Relaxed structures from a DFT study of the reaction GaCH3(g) → GaCH3* (adsorption of a growth species) on H-covered InN(0001)

They can include metastable forms and reference structures, such as a clean host or a free molecule. Learned potentials proposed many of the starting structures, and made any amorphous part.

A slab (B3F9H18In48N48), relaxed in r2SCAN+rVV10 with the first 45 atoms held:
126
Lattice="12.2549 0 0 -6.1275 10.6131 0 0 0 30" pbc="T T F"
F 3.507 1.156 6
F 9.5 2.459 6
F -0.753 3.46 6
F -2.62 4.693 6
F 3.373 5.997 6
F 5.375 6.998 6
F 3.507 8.231 6
F -2.754 9.535 6
F -0.753 10.536 6
B 4.085 0 6.457
B -2.042 3.538 6.457
B 4.085 7.075 6.457
H 10.213 0 6.987
H 1.021 1.769 6.987
H 7.149 1.769 6.987
H 4.085 3.538 6.987
H 1.021 5.307 6.987
H 7.149 5.307 6.987
H -2.043 7.075 6.987
H -5.106 8.844 6.987
H 1.021 8.844 6.987
N 4.085 0 7.997
N 10.213 0 7.997
N 1.021 1.769 7.997
N 7.149 1.769 7.997
N -2.042 3.538 7.997
N 4.085 3.538 7.997
N 1.021 5.307 7.997
N 7.149 5.307 7.997
N -2.043 7.075 7.997
N 4.085 7.075 7.997
N -5.106 8.844 7.997
N 1.021 8.844 7.997
In 2.042 0 8.685
In 8.17 0 8.685
In -1.021 1.769 8.685
In 5.106 1.769 8.685
In 2.042 3.538 8.685
In 8.17 3.538 8.685
In -1.021 5.307 8.685
In 5.106 5.307 8.685
In -4.085 7.075 8.685
In 2.042 7.075 8.685
In -1.021 8.844 8.685
In 5.106 8.844 8.685
N 2.039 0 10.846
N 8.17 0 10.826
N -1.019 1.766 10.846
N 5.108 1.772 10.847
N 2.042 3.538 10.826
N 8.167 3.537 10.846
N -1.02 5.31 10.846
N 5.108 5.304 10.846
N -4.085 7.075 10.826
N 2.039 7.075 10.846
N -1.019 8.841 10.846
N 5.108 8.847 10.846
In 10.21 0 11.547
In 1.023 1.771 11.547
In 7.15 1.766 11.547
In 4.082 3.538 11.547
In 1.022 5.304 11.547
In 7.15 5.309 11.547
In -2.045 7.076 11.547
In -5.105 8.842 11.547
In 1.023 8.846 11.547
In 4.085 0 11.556
In -2.042 3.538 11.556
In 4.085 7.075 11.556
N 4.085 0 13.74
N 10.201 0 13.693
N 1.027 1.779 13.694
N 7.155 1.758 13.693
N -2.042 3.538 13.74
N 4.073 3.538 13.694
N 1.027 5.296 13.693
N 7.155 5.317 13.694
N -2.054 7.076 13.693
N 4.085 7.076 13.74
N -5.1 8.834 13.693
N 1.027 8.855 13.694
In 2.009 0 14.394
In -1.004 1.74 14.394
In 5.123 1.798 14.394
In 8.136 3.538 14.394
In -1.005 5.336 14.394
In 5.123 5.277 14.394
In 2.009 7.075 14.394
In -1.004 8.815 14.394
In 5.123 8.873 14.394
In 8.17 0 14.456
In 2.043 3.538 14.456
In -4.085 7.075 14.456
N 2.004 0 16.564
N 8.17 0 16.577
N -1.002 1.735 16.564
N 5.125 1.802 16.563
N 2.042 3.537 16.577
N 8.132 3.538 16.564
N -1.002 5.34 16.563
N 5.125 5.273 16.564
N -4.085 7.075 16.577
N 2.004 7.075 16.564
N -1.002 8.811 16.564
N 5.125 8.877 16.564
In 4.085 0 16.892
In -2.042 3.538 16.893
In 4.085 7.075 16.893
In 10.189 0 17.406
In 7.16 1.749 17.406
In 1.033 1.789 17.406
In 4.062 3.538 17.406
In 1.033 5.287 17.406
In 7.16 5.327 17.406
In -2.065 7.075 17.406
In -5.094 8.824 17.406
In 1.033 8.864 17.406
H 10.234 0 19.136
H 1.011 1.751 19.135
H 7.138 1.787 19.135
H 4.106 3.537 19.136
H 1.01 5.325 19.135
H 7.139 5.289 19.136
H -2.022 7.075 19.135
H 1.011 8.826 19.136
H -5.117 8.862 19.135

A slab (B3CF9GaH21In48N48), relaxed in r2SCAN+rVV10 with the first 45 atoms held:
131
Lattice="12.2549 0 0 -6.1275 10.6131 0 0 0 30" pbc="T T F"
F 3.507 1.156 6
F 9.5 2.459 6
F -0.753 3.46 6
F -2.62 4.693 6
F 3.373 5.997 6
F 5.375 6.998 6
F 3.507 8.231 6
F -2.754 9.535 6
F -0.753 10.536 6
B 4.085 0 6.457
B -2.042 3.538 6.457
B 4.085 7.075 6.457
H 10.213 0 6.987
H 1.021 1.769 6.987
H 7.149 1.769 6.987
H 4.085 3.538 6.987
H 1.021 5.307 6.987
H 7.149 5.307 6.987
H -2.043 7.075 6.987
H -5.106 8.844 6.987
H 1.021 8.844 6.987
N 4.085 0 7.997
N 10.213 0 7.997
N 1.021 1.769 7.997
N 7.149 1.769 7.997
N -2.042 3.538 7.997
N 4.085 3.538 7.997
N 1.021 5.307 7.997
N 7.149 5.307 7.997
N -2.043 7.075 7.997
N 4.085 7.075 7.997
N -5.106 8.844 7.997
N 1.021 8.844 7.997
In 2.042 0 8.685
In 8.17 0 8.685
In -1.021 1.769 8.685
In 5.106 1.769 8.685
In 2.042 3.538 8.685
In 8.17 3.538 8.685
In -1.021 5.307 8.685
In 5.106 5.307 8.685
In -4.085 7.075 8.685
In 2.042 7.075 8.685
In -1.021 8.844 8.685
In 5.106 8.844 8.685
N -1.017 1.763 10.85
N 2.039 3.538 10.831
N -1.018 5.312 10.849
N -4.083 7.078 10.831
N 2.035 7.076 10.849
N 5.108 8.851 10.849
N 2.044 10.611 10.831
N 2.036 -0.001 10.85
N 5.107 1.77 10.86
N 8.168 3.537 10.86
N 5.107 5.305 10.86
N -1.018 8.839 10.85
In 10.21 0.001 11.545
In 1.023 1.77 11.544
In 7.153 1.76 11.543
In -2.031 3.537 11.545
In 4.075 3.538 11.543
In 1.023 5.306 11.545
In 7.154 5.315 11.542
In -2.043 7.074 11.544
In 4.079 7.086 11.543
In 1.022 8.846 11.545
In 7.148 8.843 11.544
In -2.048 10.604 11.546
N 10.204 0.002 13.706
N 7.161 1.748 13.719
N 1.025 1.776 13.705
N -2.021 3.538 13.746
N 4.06 3.538 13.719
N 1.025 5.301 13.704
N 7.161 5.328 13.718
N -2.049 7.075 13.704
N 4.074 7.096 13.743
N -5.104 8.838 13.704
N 1.026 8.852 13.705
N -2.054 10.595 13.75
In 5.109 1.774 14.334
In 8.166 3.538 14.333
In 5.107 5.305 14.33
In 2.002 0.001 14.398
In -1.003 1.737 14.399
In 2.015 3.538 14.434
In -1.002 5.34 14.398
In -4.071 7.1 14.432
In 2.006 7.075 14.398
In -1 8.811 14.397
In 5.124 8.877 14.398
In 2.056 10.591 14.437
N -0.988 1.728 16.584
N 5.103 1.765 16.562
N 2.018 3.538 16.605
N 8.173 3.539 16.56
N -0.99 5.345 16.584
N 5.104 5.311 16.554
N -4.073 7.096 16.602
N 1.99 7.084 16.583
N -1.001 8.795 16.583
N 5.122 8.891 16.583
N -4.139 10.605 16.585
N 2.054 10.592 16.609
In -1.991 3.537 16.944
In 4.057 7.12 16.946
In -2.07 10.566 16.93
In 7.16 1.75 17.149
In 4.061 3.54 17.144
In 7.16 5.329 17.141
In 10.212 0.008 17.431
In 1.029 1.767 17.431
In 1.028 5.31 17.429
In -2.045 7.066 17.428
In 1.014 8.849 17.431
In 7.14 8.838 17.428
H 6.861 2.269 19.086
H 4.646 3.544 19.079
H 6.863 4.825 19.08
H 10.208 0.031 19.171
H 1.068 1.767 19.171
H 1.05 5.313 19.17
H -2.063 7.046 19.168
H 7.132 8.819 19.169
H 0.99 8.888 19.171
Ga 6.121 3.552 19.843
C 6.11 3.56 21.789
H 5.62 2.659 22.159
H 7.131 3.59 22.168
H 5.57 4.432 22.157

A slab (B3CF9GaH21In48N48), relaxed in r2SCAN+rVV10 with the first 45 atoms held:
131
Lattice="12.2549 0 0 -6.1275 10.6131 0 0 0 30" pbc="T T F"
F 3.507 1.156 6
F 9.5 2.459 6
F -0.753 3.46 6
F -2.62 4.693 6
F 3.373 5.997 6
F 5.375 6.998 6
F 3.507 8.231 6
F -2.754 9.535 6
F -0.753 10.536 6
B 4.085 0 6.457
B -2.042 3.538 6.457
B 4.085 7.075 6.457
H 10.213 0 6.987
H 1.021 1.769 6.987
H 7.149 1.769 6.987
H 4.085 3.538 6.987
H 1.021 5.307 6.987
H 7.149 5.307 6.987
H -2.043 7.075 6.987
H -5.106 8.844 6.987
H 1.021 8.844 6.987
N 4.085 0 7.997
N 10.213 0 7.997
N 1.021 1.769 7.997
N 7.149 1.769 7.997
N -2.042 3.538 7.997
N 4.085 3.538 7.997
N 1.021 5.307 7.997
N 7.149 5.307 7.997
N -2.043 7.075 7.997
N 4.085 7.075 7.997
N -5.106 8.844 7.997
N 1.021 8.844 7.997
In 2.042 0 8.685
In 8.17 0 8.685
In -1.021 1.769 8.685
In 5.106 1.769 8.685
In 2.042 3.538 8.685
In 8.17 3.538 8.685
In -1.021 5.307 8.685
In 5.106 5.307 8.685
In -4.085 7.075 8.685
In 2.042 7.075 8.685
In -1.021 8.844 8.685
In 5.106 8.844 8.685
N 8.17 0 10.828
N 2.043 3.538 10.843
N -4.085 7.075 10.828
N 5.113 1.767 10.853
N 11.229 1.763 10.853
N 8.164 3.537 10.851
N -1.027 5.312 10.853
N 5.114 5.308 10.853
N 2.04 7.082 10.853
N -1.018 8.839 10.851
N 5.109 8.849 10.852
N -4.087 10.606 10.853
In 1.015 1.759 11.532
In 7.157 1.764 11.547
In 4.097 3.538 11.532
In 10.208 3.538 11.549
In 1.015 5.317 11.532
In 7.158 5.311 11.547
In -2.051 7.081 11.548
In 4.087 7.079 11.55
In 7.149 8.835 11.547
In 1.021 8.854 11.547
In -2.04 10.609 11.55
In 4.077 10.609 11.547
N 1.012 1.752 13.705
N 7.166 1.754 13.708
N 4.104 3.537 13.706
N 1.011 5.323 13.705
N 7.166 5.322 13.708
N -2.064 7.083 13.708
N 7.154 8.823 13.707
N 1.026 8.867 13.708
N 4.064 10.607 13.708
N 10.202 3.538 13.755
N 4.09 7.084 13.756
N -2.036 10.604 13.755
In 2.042 3.537 14.297
In 11.223 1.739 14.374
In 5.139 1.774 14.374
In 8.128 3.538 14.402
In -1.033 5.337 14.375
In 5.138 5.3 14.373
In 2.021 7.1 14.372
In -1 8.808 14.403
In 5.128 8.881 14.401
In -4.105 10.589 14.373
In 8.17 0 14.47
In -4.084 7.076 14.47
N 2.043 3.538 16.462
N 11.227 1.732 16.594
N 5.141 1.779 16.594
N 8.12 3.537 16.589
N -1.028 5.341 16.594
N 5.14 5.292 16.593
N 2.013 7.098 16.592
N 8.169 7.074 16.611
N -0.997 8.8 16.591
N 5.13 8.884 16.587
N -4.114 10.59 16.593
N 2.042 10.611 16.611
In 10.189 3.537 16.946
In 4.096 7.094 16.939
In -2.032 10.593 16.946
In 1.029 1.782 17.129
In 4.071 3.536 17.128
In 1.028 5.294 17.127
In 7.18 1.751 17.436
In 7.18 5.322 17.436
In -2.074 7.093 17.437
In 7.147 8.808 17.434
In 1.02 8.878 17.437
In 4.054 10.593 17.434
H 1.3 2.262 19.083
H 3.525 3.531 19.08
H 1.312 4.822 19.084
H 10.269 0.026 19.172
H 7.103 1.797 19.174
H 7.096 5.282 19.174
H -1.997 7.045 19.175
H 1.029 8.784 19.175
H -5.107 8.907 19.172
Ga 2.046 3.538 19.845
C 2.054 3.534 21.794
H 2.42 2.575 22.16
H 1.045 3.698 22.171
H 2.705 4.327 22.163

A slab (B3CF9GaH21In48N48), relaxed in r2SCAN+rVV10 with the first 45 atoms held:
131
Lattice="12.2549 0 0 -6.1275 10.6131 0 0 0 30" pbc="T T F"
F 3.507 1.156 6
F 9.5 2.459 6
F -0.753 3.46 6
F -2.62 4.693 6
F 3.373 5.997 6
F 5.375 6.998 6
F 3.507 8.231 6
F -2.754 9.535 6
F -0.753 10.536 6
B 4.085 0 6.457
B -2.042 3.538 6.457
B 4.085 7.075 6.457
H 10.213 0 6.987
H 1.021 1.769 6.987
H 7.149 1.769 6.987
H 4.085 3.538 6.987
H 1.021 5.307 6.987
H 7.149 5.307 6.987
H -2.043 7.075 6.987
H -5.106 8.844 6.987
H 1.021 8.844 6.987
N 4.085 0 7.997
N 10.213 0 7.997
N 1.021 1.769 7.997
N 7.149 1.769 7.997
N -2.042 3.538 7.997
N 4.085 3.538 7.997
N 1.021 5.307 7.997
N 7.149 5.307 7.997
N -2.043 7.075 7.997
N 4.085 7.075 7.997
N -5.106 8.844 7.997
N 1.021 8.844 7.997
In 2.042 0 8.685
In 8.17 0 8.685
In -1.021 1.769 8.685
In 5.106 1.769 8.685
In 2.042 3.538 8.685
In 8.17 3.538 8.685
In -1.021 5.307 8.685
In 5.106 5.307 8.685
In -4.085 7.075 8.685
In 2.042 7.075 8.685
In -1.021 8.844 8.685
In 5.106 8.844 8.685
N 2.032 0.003 10.838
N 8.169 0.006 10.828
N 5.113 1.782 10.834
N 11.232 1.767 10.849
N 2.048 3.54 10.828
N -1.019 5.306 10.85
N -4.085 7.076 10.83
N 2.042 7.072 10.849
N -1.013 8.837 10.838
N 5.104 8.846 10.85
N 8.166 3.529 10.851
N 5.101 5.299 10.851
In 4.089 0.007 11.516
In 1.022 1.776 11.544
In 7.146 5.302 11.534
In -2.039 7.077 11.544
In -5.107 8.849 11.544
In 1.028 8.848 11.544
In 10.207 0.001 11.551
In 7.139 1.763 11.568
In 4.084 3.527 11.568
In 10.21 3.537 11.562
In 1.024 5.302 11.551
In 4.086 7.073 11.563
N 4.092 0.012 13.661
N 10.203 0 13.704
N 7.127 1.75 13.718
N 1.029 1.791 13.685
N 4.079 3.509 13.719
N 1.026 5.299 13.704
N 7.146 5.301 13.681
N -2.043 7.086 13.694
N -5.097 8.849 13.695
N 1.036 8.862 13.685
N 10.208 3.539 13.757
N 4.088 7.072 13.757
In 2.062 0.023 14.377
In -0.993 1.738 14.395
In 8.121 3.524 14.394
In -1.006 5.34 14.39
In 5.12 5.258 14.395
In 2.001 7.085 14.395
In 8.164 7.066 14.383
In -1.011 8.873 14.378
In 5.127 8.875 14.39
In 8.169 0.002 14.461
In 5.091 1.743 14.479
In 2.045 3.538 14.461
N 2.038 0.045 16.495
N 8.16 7.058 16.522
N -0.981 8.863 16.495
N 8.184 0.001 16.589
N 5.086 1.734 16.628
N 11.247 1.743 16.569
N 8.114 3.535 16.568
N 2.036 3.55 16.589
N -1.015 5.343 16.597
N 5.131 5.257 16.568
N 2.013 7.073 16.569
N 5.134 8.869 16.597
In 10.192 3.531 16.891
In 4.089 7.055 16.891
In -2.047 7.146 17.193
In -5.043 8.876 17.191
In 10.187 0.013 17.418
In 7.129 1.737 17.412
In 1.045 1.772 17.375
In 4.067 3.505 17.412
In 1.045 5.292 17.418
In 7.157 5.32 17.393
In 1.011 8.867 17.375
In -2.06 10.583 17.398
H -2.292 7.609 19.013
H -4.519 8.892 19.013
H 1.017 1.685 19.111
H 7.21 1.806 19.144
H 4.087 3.608 19.144
H 0.944 5.368 19.147
H 7.205 5.404 19.126
H 0.952 8.798 19.111
H 4.177 10.577 19.147
Ga -2.829 9.256 19.54
C -2.906 9.134 21.492
H -3.38 8.204 21.802
H -1.893 9.177 21.892
H -3.478 9.979 21.877

A slab (B3CF9GaH21In48N48), relaxed in r2SCAN+rVV10 with the first 45 atoms held:
131
Lattice="12.2549 0 0 -6.1275 10.6131 0 0 0 30" pbc="T T F"
F 3.507 1.156 6
F 9.5 2.459 6
F -0.753 3.46 6
F -2.62 4.693 6
F 3.373 5.997 6
F 5.375 6.998 6
F 3.507 8.231 6
F -2.754 9.535 6
F -0.753 10.536 6
B 4.085 0 6.457
B -2.042 3.538 6.457
B 4.085 7.075 6.457
H 10.213 0 6.987
H 1.021 1.769 6.987
H 7.149 1.769 6.987
H 4.085 3.538 6.987
H 1.021 5.307 6.987
H 7.149 5.307 6.987
H -2.043 7.075 6.987
H -5.106 8.844 6.987
H 1.021 8.844 6.987
N 4.085 0 7.997
N 10.213 0 7.997
N 1.021 1.769 7.997
N 7.149 1.769 7.997
N -2.042 3.538 7.997
N 4.085 3.538 7.997
N 1.021 5.307 7.997
N 7.149 5.307 7.997
N -2.043 7.075 7.997
N 4.085 7.075 7.997
N -5.106 8.844 7.997
N 1.021 8.844 7.997
In 2.042 0 8.685
In 8.17 0 8.685
In -1.021 1.769 8.685
In 5.106 1.769 8.685
In 2.042 3.538 8.685
In 8.17 3.538 8.685
In -1.021 5.307 8.685
In 5.106 5.307 8.685
In -4.085 7.075 8.685
In 2.042 7.075 8.685
In -1.021 8.844 8.685
In 5.106 8.844 8.685
N 5.111 1.764 10.848
N 2.034 3.541 10.826
N 8.172 3.531 10.848
N 5.11 5.3 10.845
N -4.084 7.084 10.826
N 2.026 7.078 10.833
N 5.112 8.86 10.833
N 2.045 10.608 10.832
N 11.233 1.762 10.851
N -1.018 5.308 10.852
N -1.015 8.842 10.851
N -4.088 10.611 10.852
In 1.02 1.77 11.546
In 7.153 1.761 11.549
In 4.077 3.53 11.532
In 7.16 5.309 11.532
In -2.043 7.077 11.546
In 4.076 7.091 11.509
In -2.038 3.536 11.562
In 1.026 5.314 11.558
In 1.027 8.843 11.566
In 7.139 8.843 11.558
In -2.043 10.608 11.562
In 4.084 10.608 11.566
N 1.022 1.777 13.696
N 7.155 1.757 13.704
N 4.061 3.526 13.677
N 1.041 5.319 13.708
N 7.171 5.322 13.678
N -2.049 7.079 13.696
N 4.069 7.104 13.652
N 1.041 8.843 13.714
N 7.129 8.833 13.707
N 4.076 10.596 13.714
N -2.036 3.536 13.756
N -2.043 10.607 13.756
In 5.093 5.328 14.284
In 11.248 1.723 14.401
In 5.12 1.799 14.383
In 2.03 3.542 14.434
In 8.137 3.54 14.383
In -0.992 5.343 14.394
In -4.082 7.089 14.433
In -0.989 8.809 14.401
In -4.131 10.606 14.394
In 2.067 7.08 14.46
In 5.09 8.826 14.46
In 2.046 10.608 14.467
N 5.101 5.314 16.38
N 8.163 0.012 16.595
N -0.995 1.734 16.577
N 5.121 1.794 16.585
N 2.033 3.541 16.578
N 8.141 3.537 16.585
N -0.993 5.347 16.567
N -4.083 7.085 16.577
N 2.06 7.085 16.599
N -1.003 8.804 16.576
N 5.09 8.835 16.598
N -4.133 10.609 16.567
In -2.021 3.541 16.891
In -2.056 10.597 16.891
In 4.091 3.605 17.174
In 7.088 5.334 17.171
In 7.165 1.741 17.424
In 1.036 1.785 17.41
In 1.051 5.327 17.404
In 4.103 7.046 17.387
In -2.064 7.071 17.41
In 1.05 8.844 17.408
In 7.116 8.829 17.403
In 4.071 10.589 17.408
H 4.321 4.094 18.992
H 6.55 5.376 18.989
H 10.219 0.057 19.141
H 1.083 1.768 19.143
H 1.02 5.259 19.139
H -2.071 7.024 19.143
H -5.065 8.819 19.139
H 0.971 8.868 19.142
H 7.082 1.888 19.151
Ga 4.862 5.739 19.542
C 4.982 5.567 21.491
H 5.422 4.61 21.764
H 3.983 5.646 21.921
H 5.602 6.376 21.876
